Relaxed surfaces of BiBHf7Si7O32 (P-42m)

Miller indices refer to the conventional cell with roughly a = 9.3 Å, c = 5.9 Å. A slab's termination, or an adsorbate's site, needn't be the most stable one. Unless it was free, the lattice is the bulk crystal's, which may come from another functional.

A (110) slab (2 B, 2 Bi, 14 Hf, 64 O and 14 Si atoms), relaxed in r2SCAN+rVV10 with the first 40 atoms held:
96
Lattice="5.9233 0 0 0 13.1149 0 0 0 27.2695" pbc="T T F"
Bi 0 0 11.991
B 2.962 0 11.991
O 1.979 1.148 11.991
O 5.577 2.103 11.991
Hf 1.533 3.238 11.991
Si 4.454 3.287 11.991
O 5.525 4.488 11.991
O 1.896 5.337 11.991
Hf 0 6.557 11.991
Si 2.962 6.557 11.991
O 1.896 7.778 11.991
O 5.525 8.627 11.991
Si 4.454 9.827 11.991
Hf 1.533 9.876 11.991
O 5.577 11.011 11.991
O 1.979 11.967 11.991
O 3.944 0 13.139
O 3.391 3.271 13.206
O 4.027 6.557 13.212
O 3.391 9.844 13.206
O 0.346 0 14.095
O 1.077 3.276 14.057
O 0.398 6.557 14.061
O 1.077 9.839 14.057
Hf 4.39 0 15.23
Si 1.469 0 15.279
O 2.532 1.215 15.262
O 4.846 2.066 15.267
Si 0 3.279 15.27
Hf 2.962 3.279 15.27
O 4.846 4.491 15.272
O 2.532 5.342 15.278
Si 1.469 6.557 15.261
Hf 4.39 6.557 15.31
O 2.532 7.773 15.278
O 4.846 8.624 15.272
Si 0 9.836 15.27
Hf 2.962 9.836 15.27
O 4.846 11.049 15.267
O 2.532 11.9 15.262
O 1.221 3.271 7.525
O 0.228 6.557 7.517
O 1.221 9.844 7.525
O 0.172 0 7.552
Si 1.399 0 8.573
O 2.535 1.183 8.586
O 4.787 2.095 8.599
Si 0.025 3.268 8.594
O 4.814 4.46 8.588
O 2.576 5.375 8.571
Si 1.43 6.557 8.578
O 2.576 7.739 8.571
O 4.814 8.655 8.588
Si 0.025 9.847 8.594
O 4.787 11.02 8.599
O 2.535 11.932 8.586
Hf 4.397 0 8.823
Hf 2.889 3.286 8.751
Hf 4.496 6.557 8.752
Hf 2.889 9.829 8.751
O 0.371 0 9.901
O 1.021 3.271 9.931
O 0.462 6.557 9.925
O 1.021 9.844 9.931
O 3.947 0 10.839
O 3.376 3.276 10.777
O 4.049 6.557 10.778
O 3.376 9.839 10.777
O 0.381 0 16.474
O 1.086 3.275 16.484
O 0.345 6.557 16.459
O 1.086 9.84 16.484
O 3.976 0 17.31
O 3.449 3.282 17.339
O 3.887 6.557 17.337
O 3.449 9.832 17.339
Hf 5.876 0 18.492
Hf 1.576 3.312 18.508
B 2.956 6.557 18.533
Bi 5.82 6.557 18.548
Hf 1.576 9.803 18.508
O 1.937 5.417 18.572
O 1.937 7.698 18.572
Si 3.006 0 18.655
O 1.868 1.189 18.661
O 5.55 2.093 18.682
Si 4.401 3.259 18.694
Si 4.401 9.856 18.694
O 5.55 11.021 18.682
O 1.868 11.926 18.661
O 5.598 4.41 18.754
O 5.598 8.705 18.754
O 3.951 6.557 19.634
O 4.209 0 19.718
O 3.207 3.28 19.758
O 3.207 9.835 19.758

A (100) slab (2 B, 2 Bi, 14 Hf, 64 O and 14 Si atoms), relaxed in r2SCAN+rVV10 with the first 48 atoms held:
96
Lattice="5.9233 0 0 0 9.2736 0 0 0 32.9491" pbc="T T F"
O 1.077 0.856 12.133
O 1.896 3.774 12.129
O 4.027 5.5 12.129
O 4.846 8.418 12.133
Si 0 0 12.992
Hf 2.962 0 12.992
Hf 0 4.637 12.992
Si 2.962 4.637 12.992
O 4.846 0.856 13.851
O 4.027 3.774 13.856
O 1.896 5.5 13.856
O 1.077 8.418 13.851
O 2.532 1.454 14.457
O 0.398 3.173 14.456
O 5.525 6.1 14.456
O 3.391 7.82 14.457
Si 1.469 2.325 15.305
Hf 4.39 2.29 15.339
Si 4.454 6.949 15.305
Hf 1.533 6.984 15.339
O 0.346 1.487 16.142
O 5.577 7.786 16.142
O 2.532 3.172 16.176
O 3.391 6.101 16.176
O 3.944 0.812 16.818
O 4.846 3.778 16.774
O 1.077 5.496 16.774
O 1.979 8.462 16.818
Bi 0 0 17.629
B 2.962 0 17.629
Si 0 4.637 17.629
Hf 2.962 4.637 17.629
O 1.979 0.812 18.441
O 3.944 8.462 18.441
O 1.077 3.778 18.485
O 4.846 5.496 18.485
O 5.577 1.487 19.117
O 3.391 3.172 19.083
O 2.532 6.101 19.083
O 0.346 7.786 19.117
Hf 1.533 2.29 19.919
Hf 4.39 6.984 19.919
Si 4.454 2.325 19.954
Si 1.469 6.949 19.954
O 3.391 1.454 20.801
O 5.525 3.173 20.803
O 0.398 6.1 20.803
O 2.532 7.82 20.801
O 3.408 0.619 7.357
O 4.633 3.98 7.392
O 1.29 5.293 7.392
O 2.515 8.654 7.357
Si 0 4.637 8.167
Bi 0 0 8.308
Hf 2.962 4.637 8.421
B 2.962 0 8.609
O 1.005 3.671 9.1
O 4.918 5.602 9.1
O 1.937 0.713 9.314
O 3.987 8.56 9.314
O 5.511 1.5 9.787
O 3.343 3.168 9.803
O 2.581 6.106 9.803
O 0.412 7.774 9.787
Hf 1.478 2.29 10.643
Hf 4.445 6.984 10.643
Si 4.433 2.327 10.673
Si 1.49 6.947 10.673
O 3.384 1.475 11.544
O 5.508 3.184 11.514
O 0.416 6.09 11.514
O 2.54 7.799 11.544
O 1.075 0.854 21.406
O 1.903 3.772 21.391
O 4.021 5.501 21.391
O 4.848 8.42 21.406
Si 2.962 4.637 22.242
Si 0 0 22.252
Hf 2.962 0 22.292
Hf 0 4.637 22.272
O 4.856 0.884 23.103
O 4.035 3.756 23.09
O 1.888 5.517 23.09
O 1.067 8.39 23.103
O 2.465 1.358 23.805
O 0.501 3.285 23.799
O 5.422 5.989 23.799
O 3.458 7.916 23.805
Hf 4.448 2.326 24.499
Hf 1.476 6.948 24.499
Si 1.484 2.326 24.757
Si 4.439 6.948 24.757
O 0.184 1.708 25.542
O 2.785 2.948 25.535
O 3.138 6.325 25.535
O 5.74 7.566 25.542

A (110) slab (3 B, 3 Bi, 21 Hf, 96 O and 21 Si atoms), relaxed in r2SCAN+rVV10 with the first 56 atoms held:
144
Lattice="5.9233 0 0 0 13.1149 0 0 0 33.8269" pbc="T T F"
O 3.944 0 13.139
O 3.391 3.271 13.206
O 4.027 6.557 13.212
O 3.391 9.844 13.206
O 0.346 0 14.095
O 1.077 3.276 14.057
O 0.398 6.557 14.061
O 1.077 9.839 14.057
Hf 4.39 0 15.23
Si 1.469 0 15.279
O 2.532 1.215 15.262
O 4.846 2.066 15.267
Si 0 3.279 15.27
Hf 2.962 3.279 15.27
O 4.846 4.491 15.272
O 2.532 5.342 15.278
Si 1.469 6.557 15.261
Hf 4.39 6.557 15.31
O 2.532 7.773 15.278
O 4.846 8.624 15.272
Si 0 9.836 15.27
Hf 2.962 9.836 15.27
O 4.846 11.049 15.267
O 2.532 11.9 15.262
O 0.346 6.557 16.445
O 0.398 0 16.479
O 1.077 3.281 16.482
O 1.077 9.834 16.482
O 4.027 0 17.328
O 3.391 3.287 17.333
O 3.391 9.828 17.333
O 3.944 6.557 17.401
Hf 0 0 18.549
Si 2.962 0 18.549
O 1.896 1.221 18.549
O 5.525 2.069 18.549
Hf 1.533 3.319 18.549
Si 4.454 3.27 18.549
O 5.577 4.454 18.549
O 1.979 5.41 18.549
Bi 0 6.557 18.549
B 2.962 6.557 18.549
O 1.979 7.705 18.549
O 5.577 8.661 18.549
Hf 1.533 9.796 18.549
Si 4.454 9.845 18.549
O 5.525 11.045 18.549
O 1.896 11.894 18.549
O 3.944 6.557 19.696
O 4.027 0 19.769
O 3.391 3.287 19.764
O 3.391 9.828 19.764
O 0.398 0 20.618
O 1.077 3.281 20.615
O 1.077 9.834 20.615
O 0.346 6.557 20.652
O 1.218 3.271 7.523
O 0.225 6.557 7.515
O 1.218 9.844 7.523
O 0.167 0 7.555
Si 1.398 0 8.569
O 2.533 1.183 8.585
O 4.782 2.095 8.597
Si 0.02 3.267 8.59
O 4.811 4.46 8.586
O 2.576 5.375 8.566
Si 1.431 6.557 8.571
O 2.576 7.74 8.566
O 4.811 8.655 8.586
Si 0.02 9.848 8.59
O 4.782 11.02 8.597
O 2.533 11.932 8.585
Hf 2.887 3.286 8.75
Hf 2.887 9.829 8.75
Hf 4.391 0 8.834
Hf 4.493 6.557 8.754
O 0.378 0 9.902
O 1.011 3.268 9.93
O 0.47 6.557 9.923
O 1.011 9.847 9.93
O 3.951 0 10.844
O 3.365 3.274 10.774
O 4.056 6.557 10.778
O 3.365 9.84 10.774
Bi 0.028 0 11.991
B 2.963 0 12.011
O 1.991 1.15 12.004
O 5.56 2.1 11.994
Hf 1.511 3.236 11.986
Si 4.444 3.288 11.987
O 5.512 4.493 11.987
O 1.911 5.333 11.99
Hf 0.027 6.557 11.985
Si 2.97 6.557 11.994
O 1.911 7.782 11.99
O 5.512 8.622 11.987
Si 4.444 9.827 11.987
Hf 1.511 9.879 11.986
O 5.56 11.015 11.994
O 1.991 11.964 12.004
Si 1.457 0 21.83
O 2.515 1.222 21.824
O 4.858 2.066 21.83
Si 0.008 3.28 21.827
Hf 2.983 3.274 21.838
O 4.858 4.495 21.825
O 2.519 5.337 21.818
Si 1.465 6.557 21.832
Hf 4.374 6.557 21.784
O 2.519 7.778 21.818
O 4.858 8.619 21.825
Si 0.008 9.835 21.827
Hf 2.983 9.841 21.838
O 4.858 11.049 21.83
O 2.515 11.893 21.824
Hf 4.38 0 21.857
O 0.333 0 23.021
O 1.092 3.28 23.045
O 0.378 6.557 23.03
O 1.092 9.834 23.045
O 3.877 0 23.887
O 3.456 3.274 23.903
O 3.971 6.557 23.864
O 3.456 9.841 23.903
Hf 5.876 6.557 25.045
B 2.948 0 25.083
Bi 5.812 0 25.106
O 1.932 1.141 25.126
Hf 1.573 3.246 25.067
Hf 1.573 9.869 25.067
O 1.932 11.974 25.126
O 5.551 4.464 25.247
O 1.867 5.368 25.217
Si 3.003 6.557 25.211
O 1.867 7.746 25.217
O 5.551 8.651 25.247
O 5.596 2.147 25.323
Si 4.401 3.299 25.262
Si 4.401 9.816 25.262
O 5.596 10.968 25.323
O 3.943 0 26.186
O 3.203 3.277 26.321
O 4.208 6.557 26.273
O 3.203 9.838 26.321
